Relaxed point defects in PtZn4O6 (Immm)

Each is one defect in a periodic cell, named by the atoms that it adds and removes. Nearby atoms may have rearranged, and its site needn't be the most stable one. Unless it was free, the lattice is the bulk crystal's, which may come from another functional.

One O vacancy (O47Pt8Zn32, charge +2), loosely relaxed in r2SCAN:
87
Lattice="-6.0508 -6.105 0 6.0508 -6.105 0 -3.0254 -3.0525 12.8335" pbc="T T T"
O -1.331 -10.683 0
O -1.32 -4.579 0.003
O 1.327 -4.577 0.021
Pt -0.001 -3.053 0.019
O -1.328 -1.527 0.028
O -6.036 -6.094 2.019
O -0.006 -6.114 2.02
Zn -1.572 -10.737 2.121
O 0.006 -9.157 2.056
Zn -4.459 -7.563 2.072
Zn -1.583 -7.582 2.066
Zn 1.583 -7.569 2.117
Zn 4.487 -7.563 2.14
Zn -4.456 -4.618 2.053
Zn -1.579 -4.639 2.083
Zn 1.578 -4.63 2.134
O 0.007 -3.05 2.072
O -3.023 -6.1 2.209
O -3.024 -9.13 2.28
O 3.027 -6.099 2.345
O -3.023 -3.067 2.273
Zn 0.004 -9.155 4.236
Zn -3.028 -6.105 4.186
Zn 0.002 -3.05 4.248
O -1.55 -10.5 4.295
Pt -3.02 -9.102 4.305
O 1.553 -7.807 4.303
Zn 3.025 -6.101 4.308
O 1.557 -4.395 4.301
Pt -3.024 -3.091 4.289
O -1.55 -1.701 4.298
O -4.428 -7.671 4.367
O -1.622 -7.669 4.36
O -4.421 -4.534 4.365
O -1.622 -4.533 4.354
O -3.027 -9.073 6.316
O 3.026 -6.104 6.313
O -3.022 -3.143 6.308
Zn -1.521 -10.686 6.415
Zn 1.437 -10.609 6.421
Zn -4.613 -7.705 6.426
Zn -1.441 -7.704 6.42
Zn 1.521 -7.629 6.416
Zn 4.531 -7.622 6.415
Zn 1.52 -4.585 6.417
Zn -1.445 -4.508 6.424
O -6.056 -9.158 6.488
O -0.003 -9.157 6.489
O -5.976 -6.105 6.522
O -0.088 -6.099 6.523
O -1.461 -13.598 8.528
O -4.6 -10.831 8.524
O -1.459 -10.829 8.526
Zn -6.052 -9.162 8.521
Zn -0.005 -9.163 8.523
O -4.553 -7.471 8.484
O -1.51 -7.472 8.485
O 1.45 -7.49 8.518
Pt -6.038 -6.109 8.538
Pt -0.029 -6.113 8.542
O -4.553 -4.748 8.482
O -1.506 -4.743 8.495
Zn -3.028 -12.213 8.564
Zn -3.03 -6.108 8.726
O -6.055 -9.163 10.491
O -0.01 -9.166 10.494
O -6.044 -6.113 10.559
O -0.011 -6.111 10.559
Zn -4.596 -10.638 10.698
Zn -1.471 -10.641 10.699
Zn -7.523 -7.693 10.691
Zn 1.447 -7.693 10.703
Zn -1.437 -4.515 10.744
O -3.034 -12.213 10.787
Zn 1.412 -10.633 10.765
O 3.005 -9.172 10.81
O -3.022 -9.144 10.811
Zn -4.628 -7.704 10.751
Zn -1.429 -7.69 10.755
O -3.033 -6.105 10.816
O -1.708 -13.736 12.801
Pt -3.028 -12.21 12.825
O -4.347 -10.682 12.811
O -1.7 -10.685 12.827
Pt -3.021 -9.159 12.832
Pt 3.018 -9.154 12.831
O -1.709 -4.577 12.828

One O vacancy (O47Pt8Zn32, charge +1, atomic moments summing to 0.6 μB), loosely relaxed in r2SCAN:
87
Lattice="-6.0508 -6.105 0 6.0508 -6.105 0 -3.0254 -3.0525 12.8335" pbc="T T T"
O -1.322 -4.579 0.004
O 1.324 -4.578 0.01
Pt -0.001 -3.051 0.009
O -1.328 -1.526 0.012
O -6.041 -6.097 2.015
O -0.001 -6.108 2.016
Zn -1.568 -10.735 2.124
O 0.003 -9.156 2.05
Zn -4.46 -7.559 2.105
Zn -1.58 -7.569 2.102
Zn 1.581 -7.566 2.124
Zn 4.488 -7.565 2.135
Zn -4.459 -4.626 2.092
Zn -1.579 -4.643 2.112
Zn 1.578 -4.626 2.13
O 0.004 -3.051 2.053
O -3.021 -9.138 2.263
O -3.023 -6.098 2.306
O 3.03 -6.097 2.328
O -3.023 -3.056 2.263
O 1.595 -10.589 4.322
O -1.554 -10.522 4.285
Zn 0.003 -9.154 4.255
Pt -3.022 -9.132 4.286
O 1.559 -7.785 4.288
O -4.458 -7.72 4.319
O -1.59 -7.717 4.32
Zn -3.022 -6.098 4.326
Zn 3.027 -6.099 4.309
O -1.588 -4.481 4.314
O 1.558 -4.419 4.284
Pt -3.024 -3.07 4.285
Zn 0.001 -3.051 4.263
O -1.554 -1.678 4.283
O -3.027 -9.116 6.302
O 3.025 -6.104 6.327
O -3.022 -3.094 6.301
Zn -1.516 -10.683 6.413
Zn 1.485 -10.654 6.415
Zn -4.566 -7.66 6.416
Zn -1.485 -7.659 6.414
Zn 1.515 -7.631 6.414
Zn 4.535 -7.629 6.413
Zn -1.492 -4.555 6.415
Zn 1.515 -4.58 6.415
O -6.054 -9.16 6.481
O -0.001 -9.157 6.482
O -6.016 -6.106 6.529
O -0.043 -6.101 6.528
O -1.463 -13.601 8.542
Zn -3.029 -12.213 8.548
O -4.597 -10.828 8.541
O -1.463 -10.828 8.539
Zn -6.057 -9.166 8.509
Zn -0.007 -9.165 8.511
O -4.573 -7.488 8.512
O -1.491 -7.484 8.509
O 1.453 -7.495 8.537
Pt -6.043 -6.109 8.543
Pt -0.019 -6.108 8.542
O -4.57 -4.735 8.509
O -1.494 -4.733 8.514
Zn -3.033 -6.112 8.645
O -6.059 -9.165 10.496
O -0.011 -9.166 10.497
O -6.046 -6.114 10.567
O -0.011 -6.113 10.565
Zn -4.6 -10.639 10.698
Zn -1.47 -10.64 10.696
Zn 1.423 -10.636 10.741
Zn -7.521 -7.694 10.693
Zn -4.626 -7.704 10.738
Zn -1.441 -7.691 10.734
Zn 1.447 -7.695 10.7
Zn -1.444 -4.519 10.73
O -3.03 -12.211 10.788
O -3.029 -9.15 10.812
O 3.011 -9.167 10.81
O -3.028 -6.105 10.795
O -4.353 -13.736 12.83
O -1.706 -13.736 12.817
Pt -3.028 -12.208 12.83
O -4.351 -10.681 12.821
O -1.7 -10.683 12.829
Pt -3.024 -9.16 12.831
Pt 3.02 -9.156 12.83
O -1.703 -4.576 12.832

One Zn vacancy (O48Pt8Zn31, charge -2), loosely relaxed in r2SCAN:
87
Lattice="-6.0508 -6.105 0 6.0508 -6.105 0 -3.0254 -3.0525 12.8335" pbc="T T T"
Pt 0.047 -9.148 0.033
Pt -6.009 -6.096 0.021
Pt -0.006 -6.104 0.025
Pt -0.015 -3.044 0.026
Zn -3.005 -4.594 1.23
O -0.111 -12.26 2.008
O 0.149 -6.145 2.01
Zn -1.535 -10.732 2.14
O -0.113 -9.031 2.055
Zn 1.57 -4.621 2.133
O 0.156 -2.929 2.052
O 3.042 -9.024 2.243
Zn 1.59 -7.575 2.153
Zn 4.497 -7.579 2.158
Zn -4.521 -7.485 2.188
Zn -1.464 -7.463 2.219
O -3 -6.238 2.23
O -3.009 -9.238 2.286
O 3.041 -6.084 2.353
Zn 0.078 -9.277 4.128
Zn -0.043 -3.193 4.127
Zn -3.047 -5.994 4.206
O -1.539 -10.573 4.329
Pt -3.002 -9.169 4.292
O -4.441 -7.756 4.301
O -1.506 -7.816 4.3
O 1.582 -7.778 4.309
Zn 3.033 -6.109 4.323
O 1.563 -4.442 4.332
Pt -3.008 -3.079 4.289
O -1.515 -1.704 4.299
O 1.597 -10.573 4.448
O -1.58 -4.492 4.43
O -3.005 -9.164 6.334
Zn -1.483 -7.619 6.345
O -3.007 -3.034 6.312
Zn -4.527 -10.667 6.419
Zn -1.485 -10.659 6.412
Zn 1.508 -7.653 6.401
Zn -7.508 -7.65 6.373
Zn -4.527 -7.626 6.358
O -2.996 -6.155 6.388
O 3.049 -6.115 6.36
Zn -1.499 -4.586 6.44
O -6.016 -9.157 6.54
Zn -4.52 -4.567 6.463
O -0.002 -9.139 6.564
O -6.046 -6.11 6.563
O 0.037 -6.126 6.579
Zn -3.011 -12.224 8.511
Zn -6.031 -9.16 8.527
Zn -0.042 -9.145 8.546
Zn -3.006 -6.156 8.504
O -1.452 -13.601 8.56
O -4.562 -10.836 8.578
O -1.455 -10.824 8.58
O -4.584 -7.508 8.573
O -1.445 -7.505 8.625
O 1.492 -7.502 8.601
Pt -6.037 -6.109 8.575
Pt 0.024 -6.12 8.592
O -4.561 -4.728 8.572
O -1.449 -4.733 8.569
O -6.042 -9.163 10.52
O 0.023 -9.152 10.539
O -6.04 -6.093 10.6
O 0.016 -6.103 10.615
Zn -4.578 -10.636 10.715
Zn -1.443 -10.621 10.714
Zn 1.489 -10.618 10.698
Zn -7.508 -7.682 10.684
Zn -4.577 -7.689 10.689
Zn -1.446 -7.679 10.745
Zn 1.49 -7.69 10.726
Zn -1.446 -4.529 10.71
O -2.973 -12.231 10.81
O -3.041 -9.154 10.815
O -3.058 -6.116 10.807
O -2.973 -3.048 10.812
O -4.288 -13.727 12.828
O -1.605 -13.731 12.805
O -4.318 -10.712 12.797
O -1.681 -10.643 12.801
O -4.409 -7.631 12.802
O -1.728 -7.623 12.823
O -1.697 -4.608 12.794
O -4.332 -4.538 12.801

One Pt vacancy (O48Pt7Zn32, charge -4), loosely relaxed in r2SCAN:
87
Lattice="-6.0508 -6.105 0 6.0508 -6.105 0 -3.0254 -3.0525 12.8335" pbc="T T T"
Pt 0 -12.193 0.001
O -1.357 -7.667 -0.001
O -4.632 -7.47 0.003
O 4.633 -7.47 0.005
Zn -4.535 -7.706 1.932
Zn -1.511 -4.497 1.917
Zn 1.512 -4.493 1.916
Zn -1.503 -1.608 1.935
O -0.004 -12.192 2.023
O 0.007 -9.162 2.042
O 0 -6.123 2.015
Zn -1.61 -10.8 2.08
Zn -1.597 -7.51 2.084
Zn 1.61 -7.517 2.076
Zn -4.45 -4.696 2.082
O -3.013 -9.15 2.266
O -3.025 -6.103 2.311
O 3.018 -6.099 2.309
O -3.029 -3.06 2.264
O 0.006 -3.057 2.281
Zn 0.001 -9.157 4.221
O -1.55 -10.556 4.266
O 1.553 -10.555 4.28
Pt -3.012 -9.158 4.285
Pt 3.016 -9.157 4.284
O -1.549 -7.758 4.275
O 1.554 -7.76 4.262
Zn -3.024 -6.105 4.278
Zn 3.022 -6.104 4.279
Zn 0.001 -3.058 4.259
O -1.605 -1.636 4.338
O -4.445 -7.743 4.355
O -1.604 -4.469 4.36
O 1.608 -4.467 4.35
O -2.992 -9.173 6.305
O 2.993 -9.139 6.303
Zn -4.535 -10.684 6.417
Zn -1.512 -10.683 6.414
Zn 1.511 -10.683 6.412
Zn -4.537 -7.631 6.416
Zn -1.511 -7.631 6.416
Zn 1.514 -7.631 6.414
Zn 4.537 -7.631 6.414
O -3.022 -6.108 6.356
O 3.029 -6.107 6.365
Zn -1.512 -4.578 6.416
O -0.029 -12.192 6.523
O -6.051 -9.154 6.475
O -0.002 -9.155 6.458
O 0.033 -6.125 6.525
Pt -0.009 -12.208 8.542
O -4.574 -10.813 8.546
Zn -6.049 -9.156 8.548
Zn 0.005 -9.157 8.543
O -4.627 -7.518 8.477
O -1.417 -7.522 8.493
Pt 0.014 -6.106 8.545
O -4.631 -4.688 8.48
O -1.417 -4.689 8.472
O -1.473 -13.608 8.55
Zn -3.024 -12.21 8.606
O -1.472 -10.811 8.558
O 1.476 -7.503 8.563
Zn -3.022 -6.096 8.571
O -6.049 -9.161 10.514
O 0.01 -9.164 10.515
O -3.028 -6.1 10.549
O -0.01 -12.217 10.562
O 0.012 -6.098 10.564
Zn -4.625 -10.567 10.748
Zn -1.414 -10.567 10.744
Zn -7.475 -7.751 10.743
Zn 1.419 -7.746 10.75
O -3.025 -12.204 10.785
O -3.019 -9.176 10.805
O 3.03 -9.137 10.813
Zn -4.538 -7.557 10.895
Zn -1.52 -7.548 10.891
Zn -4.537 -4.664 10.912
Zn -1.513 -4.66 10.911
O -4.389 -13.698 12.832
O -1.658 -13.701 12.829
Pt -3.021 -12.213 12.83
O -1.66 -10.721 12.829
Pt -3.021 -9.168 12.827
O -4.441 -7.792 12.825
O -1.602 -7.79 12.821

One Pt vacancy (O48Pt7Zn32, charge -3, atomic moments summing to 0.9 μB), loosely relaxed in r2SCAN:
87
Lattice="-6.0508 -6.105 0 6.0508 -6.105 0 -3.0254 -3.0525 12.8335" pbc="T T T"
O -1.329 -10.68 -0.001
Pt -0.003 -9.16 -0.001
O -1.328 -7.636 0.001
O -4.627 -7.463 0.001
O 4.634 -7.465 0.009
Pt 0.002 -0.036 0.001
O 0.013 -9.164 2.041
Zn -4.529 -7.7 1.979
O -6.049 -6.106 2.016
O -0.003 -6.104 2.006
Zn -1.519 -4.506 1.967
Zn 1.525 -4.5 1.96
Zn -1.506 -1.597 1.988
Zn -1.59 -10.789 2.111
Zn -1.592 -7.515 2.109
Zn 1.601 -7.519 2.102
Zn -4.453 -4.685 2.105
O 3.019 -9.161 2.255
O -3.006 -9.148 2.257
O -3.026 -6.101 2.308
O 3.02 -6.092 2.301
O 0.009 -3.06 2.269
Zn 0.003 -9.154 4.248
O -1.547 -10.554 4.264
O 1.555 -10.553 4.279
Pt -3.014 -9.157 4.28
Pt 3.019 -9.154 4.277
O -1.549 -7.757 4.27
O 1.556 -7.756 4.258
O -4.443 -7.741 4.345
Zn -3.021 -6.103 4.288
Zn 3.023 -6.101 4.284
O -1.604 -4.468 4.349
O 1.611 -4.469 4.339
Zn 0.004 -3.059 4.259
O -1.605 -1.632 4.32
O -2.993 -9.174 6.299
O 2.994 -9.138 6.296
Zn -4.537 -10.682 6.415
Zn -1.512 -10.684 6.415
Zn -4.537 -7.631 6.416
Zn -1.513 -7.631 6.42
Zn 1.513 -7.631 6.415
O -3.021 -6.109 6.362
O 3.03 -6.109 6.367
Zn -4.538 -4.58 6.416
Zn -1.512 -4.578 6.416
Zn -1.512 -1.526 6.41
O -0.03 -12.193 6.53
O -6.054 -9.153 6.466
O -0.003 -9.153 6.458
O 0.032 -6.125 6.533
Pt -0.007 -12.208 8.549
O -4.577 -10.814 8.548
Zn -6.052 -9.158 8.536
Zn 0.004 -9.161 8.541
O -4.63 -7.52 8.487
O -1.417 -7.525 8.51
O -4.633 -4.687 8.49
O -1.418 -4.689 8.482
O -1.473 -13.609 8.556
Zn -3.026 -12.212 8.58
O -1.475 -10.813 8.564
O 1.473 -7.506 8.57
Zn -3.025 -6.096 8.569
Pt 0.01 -6.108 8.551
O -6.047 -9.16 10.516
O 0.008 -9.171 10.525
O -0.014 -12.219 10.571
O -3.028 -6.096 10.56
O 0.012 -6.1 10.573
Zn -4.62 -10.576 10.722
Zn -1.432 -10.578 10.717
Zn -7.479 -7.745 10.717
Zn 1.426 -7.744 10.726
O -3.032 -12.202 10.787
O -3.023 -9.155 10.811
Zn -4.541 -7.561 10.848
Zn -1.514 -7.557 10.84
O -3.019 -3.049 10.82
Zn -4.545 -4.655 10.865
Zn -1.503 -4.647 10.858
O -1.693 -13.731 12.825
O -1.693 -10.692 12.828
Pt -3.023 -9.128 12.825
O -4.442 -7.799 12.825
O -1.606 -7.797 12.817

One interstitial O atom (O49Pt8Zn32, charge -2), loosely relaxed in r2SCAN:
89
Lattice="-6.0508 -6.105 0 6.0508 -6.105 0 -3.0254 -3.0525 12.8335" pbc="T T T"
O -1.349 -10.665 0.047
Pt 0.001 -9.165 0.012
O -3.373 -6.647 1.204
Zn -3.019 -4.806 1.415
Zn 2.078 -4.702 1.592
O 0.499 -6.039 1.887
O -0.116 -12.32 2.002
O -0.175 -8.956 2.036
Zn -1.794 -7.496 2.04
O -0.021 -2.992 2.009
Zn 1.593 -7.669 2.094
Zn 4.463 -7.654 2.117
Zn -4.653 -7.628 2.104
Zn -1.315 -10.775 2.287
O -2.97 -9.305 2.293
O 2.998 -9.077 2.288
O 3.161 -6.141 2.309
O -1.956 -5.727 2.954
Zn -0.311 -4.816 3.17
Zn 0.03 -9.208 4.14
Pt -3.057 -9.214 4.294
Pt 3.03 -9.077 4.346
O 1.501 -7.758 4.299
O -4.422 -7.695 4.252
Zn 2.886 -6.055 4.278
Zn -3.269 -5.993 4.259
O -1.624 -10.618 4.369
O 1.579 -10.495 4.449
O -1.528 -7.963 4.365
O 4.381 -7.576 4.395
O 1.44 -4.472 4.351
Zn -0.006 -2.57 4.579
O -1.345 -4.023 4.686
O -3.055 -9.136 6.329
Zn -1.513 -7.59 6.337
Zn -1.553 -10.635 6.441
O 2.986 -9.039 6.373
Zn 1.432 -7.6 6.407
O -3.072 -6.075 6.373
O 2.915 -6.048 6.412
Zn 1.444 -4.538 6.423
Zn -1.616 -13.631 6.51
Zn 1.442 -10.627 6.468
Zn -1.609 -4.533 6.539
O -0.056 -12.172 6.575
O -0.029 -9.133 6.578
O -5.942 -8.996 6.629
Zn -4.437 -7.599 6.578
O -0.061 -6.074 6.563
Zn -0.042 -9.112 8.544
O -1.542 -7.466 8.547
O -1.525 -13.56 8.589
Zn -3.109 -12.182 8.567
Pt -0.055 -12.177 8.595
O -4.659 -10.803 8.608
O -1.531 -10.801 8.575
Zn -6.053 -9.116 8.568
O 1.392 -7.471 8.592
O -4.632 -7.449 8.638
Zn -3.091 -6.073 8.589
Pt -0.059 -6.091 8.576
O -4.64 -4.684 8.583
O -1.53 -4.687 8.571
O -6.17 -9.145 10.517
O -0.11 -9.123 10.519
O -0.061 -12.179 10.608
Zn -1.595 -7.699 10.612
O -0.055 -6.097 10.592
Zn -1.552 -10.628 10.682
Zn 1.349 -10.599 10.723
Zn -7.611 -7.683 10.717
O -3.156 -6.172 10.741
Zn -1.559 -4.495 10.666
O -3.047 -12.265 10.788
Zn -4.726 -10.636 10.772
O -3.19 -9.204 10.78
O 2.896 -9.139 10.789
Zn -4.718 -7.694 10.761
Zn 1.372 -7.664 10.767
O -1.895 -4.675 12.61
O -1.699 -10.677 12.738
O -1.781 -7.597 12.654
O -1.724 -13.762 12.788
O -4.317 -10.713 12.778
Pt -3.05 -9.168 12.798
Pt 2.963 -9.18 12.829
O -4.482 -7.72 12.808
Pt -3.178 -6.137 12.783
O -4.46 -4.575 12.775

One interstitial O atom (O49Pt8Zn32, charge -1, atomic moments summing to 0.9 μB), loosely relaxed in r2SCAN:
89
Lattice="-6.0508 -6.105 0 6.0508 -6.105 0 -3.0254 -3.0525 12.8335" pbc="T T T"
Pt 0.007 -9.16 0.026
Pt 6.002 -6.117 0.004
O -1.335 -10.664 0.064
O -3.359 -6.655 1.226
Zn -3.107 -4.702 1.261
Zn 2.08 -4.695 1.614
O 0.45 -6.053 1.923
O -6.138 -6.226 2.011
O -0.05 -3.009 2.013
O -0.169 -8.988 2.052
Zn 1.581 -7.66 2.127
Zn -1.748 -7.588 2.057
Zn 4.451 -7.634 2.135
Zn -4.678 -7.644 2.188
Zn -1.291 -10.785 2.323
O -3.019 -9.251 2.292
O 2.985 -9.058 2.27
O 3.159 -6.111 2.345
O -2.172 -5.737 2.777
Zn -0.457 -4.804 3.047
Zn 0.027 -9.182 4.205
Pt -3.06 -9.193 4.298
Pt 3.024 -9.103 4.33
O -1.541 -7.905 4.331
O 1.53 -7.75 4.307
O -4.443 -7.696 4.254
Zn -3.286 -5.995 4.3
Zn 2.901 -6.048 4.311
O -1.619 -10.589 4.374
O 1.558 -10.5 4.448
O 4.418 -7.64 4.367
O 1.422 -4.42 4.358
O -1.405 -4.162 4.619
Zn -0.003 -2.693 4.574
O -3.061 -9.128 6.326
O 3 -9.07 6.349
Zn -1.517 -7.583 6.343
Zn 1.451 -7.598 6.421
O -3.068 -6.093 6.364
O 2.935 -6.052 6.397
Zn 1.446 -4.547 6.428
Zn -1.606 -13.643 6.489
Zn -1.554 -10.634 6.456
Zn 1.443 -10.63 6.472
Zn -1.597 -4.536 6.539
O -0.05 -12.184 6.575
O -0.035 -9.119 6.559
O -5.996 -9.024 6.615
Zn -4.467 -7.607 6.571
O -0.055 -6.076 6.568
Zn -0.039 -9.111 8.542
O -1.521 -13.561 8.586
Zn -3.098 -12.182 8.569
Pt -0.051 -12.18 8.591
O -4.646 -10.801 8.596
O -1.521 -10.8 8.577
Zn -6.056 -9.122 8.569
O -4.627 -7.455 8.631
O -1.531 -7.467 8.56
O 1.405 -7.473 8.585
Zn -3.083 -6.076 8.58
Pt -0.048 -6.09 8.581
O -4.635 -4.685 8.575
O -1.521 -4.692 8.576
O -6.153 -9.146 10.531
O -0.09 -9.124 10.525
O -0.045 -12.178 10.611
Zn -1.565 -7.69 10.622
O -0.031 -6.097 10.6
Zn -1.529 -10.62 10.693
Zn 1.365 -10.596 10.719
Zn -7.609 -7.683 10.69
Zn -4.695 -7.684 10.736
Zn -1.55 -4.5 10.662
O -3.029 -12.249 10.805
Zn -4.703 -10.637 10.762
O -3.174 -9.19 10.799
O 2.918 -9.13 10.805
Zn 1.381 -7.663 10.769
O -3.115 -6.14 10.755
O -1.846 -4.65 12.645
O -1.775 -7.601 12.677
O -1.703 -13.751 12.791
O -4.316 -10.712 12.795
O -1.704 -10.661 12.761
Pt -3.046 -9.162 12.81
O -4.464 -7.68 12.797
Pt -3.145 -6.119 12.799
O -4.43 -4.565 12.786

One interstitial Zn atom (O48Pt8Zn33, charge +2), loosely relaxed in r2SCAN:
89
Lattice="-6.0508 -6.105 0 6.0508 -6.105 0 -3.0254 -3.0525 12.8335" pbc="T T T"
Pt -0.003 -3.095 0.046
O -1.316 -1.563 0.03
O 1.317 -1.567 0.034
Zn -3.204 -4.551 0.959
Zn 3.206 -4.549 0.96
O 0.002 -9.118 2.004
O -6.051 -6.358 2.024
O -0.002 -6.261 2.027
Zn -1.571 -7.702 2.102
Zn 1.572 -7.7 2.096
Zn -4.412 -7.538 2.107
Zn 4.417 -7.546 2.099
O 0.001 -3.295 2.104
O -3.087 -9.094 2.178
O -2.91 -6.057 2.234
O 2.911 -6.062 2.227
O -2.961 -2.991 2.178
Zn -1.295 -4.829 2.547
Zn 1.296 -4.829 2.537
Zn -0.005 -10.838 3.011
Pt -2.999 -9.157 4.242
Pt 3.002 -9.162 4.241
O -4.441 -7.759 4.236
O -1.612 -7.71 4.231
O 1.63 -7.698 4.228
O -1.597 -1.662 4.233
O -1.51 -10.563 4.34
O 1.499 -10.544 4.346
Zn -3.183 -6.063 4.28
Zn 3.183 -6.071 4.277
O -1.578 -4.438 4.413
O 1.573 -4.428 4.403
Zn 0.007 -2.92 4.376
Zn 0.013 -8.753 4.527
O -2.996 -9.134 6.246
O 2.996 -9.13 6.243
O -2.991 -12.206 6.342
O -3.05 -6.106 6.345
Zn -1.522 -13.732 6.444
Zn -4.527 -10.69 6.44
Zn -1.487 -10.662 6.426
Zn 1.5 -10.661 6.438
O -6.048 -9.108 6.482
O 0 -9.085 6.517
Zn -4.52 -7.621 6.454
Zn -1.581 -7.586 6.486
Zn 1.584 -7.574 6.482
O -6.044 -6.102 6.531
O -0.001 -6.116 6.542
Zn -1.525 -4.582 6.458
O -1.464 -13.596 8.543
Zn -3.008 -12.165 8.531
O -4.589 -10.805 8.526
O -1.447 -10.796 8.534
Zn -6.038 -9.162 8.512
Zn -0.011 -9.149 8.534
O -4.591 -4.7 8.545
O -1.466 -4.706 8.538
O -4.579 -7.49 8.572
O -1.477 -7.477 8.588
O 1.476 -7.479 8.565
Pt -6.045 -6.098 8.553
Zn -3.035 -6.069 8.552
Pt 0 -6.096 8.563
O -6.054 -9.175 10.517
O 0.006 -9.165 10.534
Zn -7.536 -7.714 10.582
Zn 1.493 -7.714 10.601
O -6.045 -6.103 10.583
O -0.008 -6.098 10.592
Zn -4.604 -10.638 10.682
Zn -1.446 -10.631 10.676
Zn 1.449 -10.65 10.702
Zn -4.591 -7.696 10.659
Zn -1.463 -7.688 10.672
Zn -1.454 -4.545 10.703
O -3.025 -12.181 10.752
O -3.024 -9.145 10.833
O -3.028 -6.063 10.844
O -3.019 -3.081 10.832
O -4.333 -13.765 12.678
O -1.709 -13.768 12.668
Pt -3.019 -12.224 12.789
O -4.341 -10.708 12.808
O -1.706 -10.705 12.805
Pt -3.025 -9.197 12.828
O -4.388 -7.663 12.8
O -1.666 -7.661 12.804
Pt -3.023 -3.107 12.832

One interstitial Pt atom (O48Pt9Zn32, charge +4), loosely relaxed in r2SCAN:
89
Lattice="-6.0508 -6.105 0 6.0508 -6.105 0 -3.0254 -3.0525 12.8335" pbc="T T T"
Pt -0.001 -3.045 0.036
O -1.267 -10.723 0.11
Pt -5.968 -6.102 0.141
O -1.264 -1.487 0.146
Zn -3.127 -7.698 1.035
Zn -3.162 -4.505 1.041
Zn 1.863 -7.575 1.879
Zn 1.842 -4.632 1.925
O 0.021 -9.113 1.993
O 0.354 -6.118 1.982
O 0.005 -3.113 2.039
O -2.464 -6.107 2.097
O -2.939 -9.258 2.21
O 3.109 -9.052 2.206
O -6.021 -6.095 2.227
Zn -1.401 -10.68 2.258
Zn -1.401 -1.505 2.275
Zn -0.963 -7.53 2.427
O 3.201 -6.101 2.358
Zn -0.988 -4.708 2.408
Pt -4.857 -6.102 3.815
O 1.305 -10.345 4.095
O -4.742 -7.967 4.093
Pt 2.93 -9.192 4.218
Pt -3.114 -9.122 4.223
Zn -2.408 -6.115 4.233
O -1.567 -7.807 4.32
O 1.526 -7.765 4.314
Zn 2.839 -6.1 4.307
O -1.575 -4.411 4.316
O 1.528 -4.443 4.301
O -1.659 -10.456 4.379
O -1.662 -1.752 4.37
Zn -0.076 -9.079 4.488
Zn -0.076 -3.135 4.457
O -3.752 -6.108 5.655
O -3.118 -9.07 6.242
O -3.115 -3.144 6.235
Zn 1.431 -7.606 6.446
Zn 4.411 -7.582 6.433
O 2.843 -6.096 6.353
Zn -1.631 -10.716 6.473
O -6.075 -9.156 6.541
O -0.361 -6.125 6.537
Zn 1.44 -4.578 6.457
O -0.223 -12.211 6.595
Zn 1.435 -10.659 6.565
O -0.029 -9.171 6.568
Zn -1.595 -7.795 6.626
Zn -4.622 -7.661 6.575
Zn -1.585 -4.456 6.559
O -4.715 -10.835 8.53
O 1.338 -7.496 8.535
O -1.565 -13.619 8.554
Zn -3.145 -12.236 8.572
Pt -0.109 -12.21 8.597
O -1.584 -10.83 8.579
Zn -6.113 -9.15 8.569
Zn 0.08 -9.18 8.604
O -4.665 -7.471 8.586
O -1.636 -7.468 8.611
Pt -0.141 -6.114 8.56
O -4.665 -4.738 8.585
O -1.612 -4.725 8.572
Zn -3.151 -6.083 8.803
O -6.166 -9.165 10.548
O -0.006 -12.207 10.631
Zn -4.661 -10.645 10.642
Zn -1.561 -10.629 10.628
O -0.078 -9.161 10.565
Zn -7.634 -7.704 10.622
O -0.006 -6.117 10.581
Zn -4.708 -7.701 10.716
Zn -1.507 -7.702 10.694
Zn -1.538 -4.512 10.685
O -3.06 -12.26 10.778
O -3.188 -9.15 10.82
Zn 1.36 -7.676 10.814
O -3.023 -6.048 10.845
Zn 1.299 -10.633 10.926
O 2.919 -9.166 10.998
O -1.659 -13.707 12.741
O -1.748 -10.655 12.719
Pt -3.032 -12.22 12.823
O -4.404 -10.731 12.77
Pt -3.074 -9.16 12.808
O -1.745 -7.661 12.761
O -4.401 -7.583 12.809
O -1.657 -4.61 12.783
